Relaxed structures: Fm-3m Pt(100) on I4/mcm Ir3Si(101)

10 cells of Pt(100) on 3 of Ir3Si(101), with [01-1] along [11-1]; the film is strained by +0.5% and −4.0% in the plane and +2.9% along its normal. The learned potential PET-MAD placed the film on the substrate, for up to three pairs of terminations. DFT then relaxed up to 6 Å on each side of the interface, with the rest of the substrate held and the rest of the film rigid, and the same atoms of each slab alone.

The interface (Ir54Pt60Si18), relaxed in r2SCAN+rVV10:
132
Lattice="-2.6138 4.7622 0 -13.069 -4.7622 0 0 0 38.4" pbc="T T F"
Ir -11.449 -3.446 7.537
Ir -8.835 1.317 7.537
Ir -3.608 1.316 7.537
Si -12.938 -0.764 7.593
Si -7.711 -0.764 7.593
Si -2.483 -0.764 7.593
Ir -10.529 -0.744 7.699
Ir -5.301 -0.744 7.699
Ir -2.688 4.018 7.699
Ir -14.066 -2.895 7.875
Ir -8.838 -2.895 7.875
Ir -6.224 1.867 7.875
Ir -12.097 -1.886 9.6
Ir -6.869 -1.886 9.6
Ir -4.255 2.876 9.6
Si -13.07 -4.084 9.724
Si -10.457 0.678 9.724
Si -5.229 0.678 9.724
Ir -13.046 0.681 9.877
Ir -7.819 0.681 9.877
Ir -2.591 0.681 9.877
Ir -14.694 -1.511 10.107
Ir -9.467 -1.511 10.107
Ir -4.239 -1.511 10.107
Ir -11.401 -0.413 11.713
Ir -6.174 -0.413 11.713
Ir -3.56 4.349 11.713
Ir -13.066 -2.62 12.029
Si -10.464 -2.633 12.006
Ir -7.839 -2.62 12.029
Si -7.851 2.13 12.006
Ir -5.225 2.142 12.029
Si -2.623 2.13 12.006
Ir -14.033 -0.07 12.292
Ir -8.805 -0.07 12.292
Ir -3.577 -0.07 12.292
Ir -12.105 0.987 13.902
Ir -6.878 0.987 13.902
Ir -1.65 0.987 13.902
Si -13.079 -1.196 14.192
Ir -10.428 -1.198 14.194
Si -7.868 -1.203 14.213
Ir -5.217 -1.207 14.207
Si -5.253 3.562 14.203
Ir -2.602 3.56 14.179
Ir -12.095 -3.372 14.466
Ir -9.492 1.376 14.49
Ir -4.273 1.379 14.462
Ir -14.028 -2.366 16.081
Ir -8.807 -2.367 16.141
Ir -6.186 2.382 16.11
Si -13.029 -4.553 16.348
Ir -2.654 0.225 16.344
Si -10.372 0.248 16.447
Ir -7.864 0.226 16.409
Si -5.174 0.203 16.388
Ir -13.098 0.251 16.366
Ir -11.414 -1.886 16.64
Ir -3.577 2.833 16.619
Ir -6.196 -1.94 16.672
Ir -14.708 -0.982 18.287
Ir -4.206 -0.988 18.332
Ir -9.488 -0.939 18.384
Ir -12.969 -3.164 18.477
Si -10.563 -3.141 18.534
Ir -5.116 1.584 18.527
Si -2.705 1.661 18.542
Si -7.922 1.649 18.599
Ir -10.407 1.651 18.599
Ir -1.634 -0.442 18.738
Ir -12.185 -0.543 18.818
Ir -6.843 -0.476 18.824
Pt -8.652 0.572 20.633
Pt -9.661 -3.329 20.732
Pt -14.733 0.194 20.698
Pt -13.39 -2.143 20.837
Pt -5.022 -0.178 20.786
Pt -2.61 1.052 20.812
Pt -6.426 2.166 20.756
Pt -10.845 -0.936 20.924
Pt -7.357 -1.842 20.955
Pt -3.93 3.363 21.015
Pt -11.497 -2.809 22.839
Pt -6.846 0.119 22.839
Pt -9.138 -1.398 22.935
Pt -3.188 -0.841 22.896
Pt -12.806 -0.394 22.866
Pt -0.784 0.594 22.872
Pt -10.41 0.997 22.872
Pt -4.483 1.517 22.91
Pt -8.113 2.491 22.869
Pt -2.091 2.964 22.917
Pt -9.675 -3.294 24.897
Pt -13.333 -2.309 24.886
Pt -7.309 -1.856 24.904
Pt -10.977 -0.903 24.896
Pt -4.989 -0.396 24.899
Pt -14.644 0.077 24.904
Pt -8.624 0.528 24.915
Pt -2.622 1.021 24.911
Pt -6.306 1.978 24.896
Pt -3.935 3.403 24.897
Pt -11.51 -2.808 26.914
Pt -9.157 -1.379 26.914
Pt -3.146 -0.903 26.914
Pt -12.817 -0.426 26.914
Pt -6.805 0.05 26.914
Pt -0.793 0.526 26.914
Pt -10.464 1.002 26.914
Pt -4.452 1.478 26.914
Pt -8.112 2.431 26.914
Pt -2.1 2.907 26.914
Pt -9.68 -3.287 28.93
Pt -13.339 -2.335 28.93
Pt -7.328 -1.859 28.93
Pt -10.987 -0.906 28.93
Pt -4.975 -0.43 28.93
Pt -14.646 0.046 28.93
Pt -8.635 0.522 28.93
Pt -2.623 0.999 28.93
Pt -6.282 1.951 28.93
Pt -3.93 3.38 28.93
Pt -11.511 -2.812 30.898
Pt -9.158 -1.384 30.898
Pt -3.147 -0.908 30.898
Pt -12.818 -0.431 30.898
Pt -6.806 0.045 30.898
Pt -0.794 0.521 30.898
Pt -10.465 0.997 30.898
Pt -4.454 1.474 30.898
Pt -8.113 2.426 30.898
Pt -2.101 2.902 30.898

The strained slab of Fm-3m Pt(100) alone (Pt60), relaxed in r2SCAN+rVV10:
60
Lattice="-2.6138 4.7622 0 -13.069 -4.7622 0 0 0 23.04" pbc="T T F"
Pt -9.689 -3.317 6.531
Pt -13.348 -2.365 6.531
Pt -7.336 -1.891 6.532
Pt -10.996 -0.936 6.531
Pt -4.983 -0.463 6.532
Pt -14.655 0.016 6.531
Pt -8.642 0.49 6.531
Pt -2.63 0.965 6.532
Pt -6.29 1.918 6.532
Pt -3.937 3.347 6.532
Pt -11.519 -2.842 8.499
Pt -9.166 -1.414 8.499
Pt -3.153 -0.94 8.499
Pt -12.825 -0.461 8.499
Pt -6.813 0.013 8.499
Pt -0.801 0.49 8.499
Pt -10.473 0.967 8.499
Pt -4.46 1.441 8.499
Pt -8.12 2.394 8.499
Pt -2.108 2.871 8.499
Pt -9.689 -3.32 10.504
Pt -13.348 -2.368 10.504
Pt -7.336 -1.893 10.504
Pt -10.996 -0.939 10.504
Pt -4.984 -0.464 10.504
Pt -14.655 0.013 10.504
Pt -8.643 0.488 10.504
Pt -2.631 0.964 10.504
Pt -6.29 1.917 10.504
Pt -3.938 3.345 10.504
Pt -11.519 -2.847 12.524
Pt -9.166 -1.418 12.524
Pt -3.155 -0.942 12.524
Pt -12.826 -0.466 12.524
Pt -6.814 0.011 12.524
Pt -0.802 0.487 12.524
Pt -10.473 0.963 12.524
Pt -4.461 1.439 12.524
Pt -8.121 2.392 12.524
Pt -2.109 2.868 12.524
Pt -9.689 -3.327 14.541
Pt -13.349 -2.374 14.541
Pt -7.337 -1.898 14.541
Pt -10.996 -0.945 14.541
Pt -4.984 -0.469 14.541
Pt -14.655 0.007 14.541
Pt -8.644 0.483 14.541
Pt -2.632 0.959 14.541
Pt -6.291 1.912 14.541
Pt -3.939 3.341 14.541
Pt -11.52 -2.852 16.508
Pt -9.167 -1.423 16.508
Pt -3.156 -0.947 16.508
Pt -12.827 -0.471 16.508
Pt -6.815 0.006 16.508
Pt -0.803 0.482 16.508
Pt -10.474 0.958 16.508
Pt -4.463 1.434 16.508
Pt -8.122 2.387 16.508
Pt -2.11 2.863 16.508
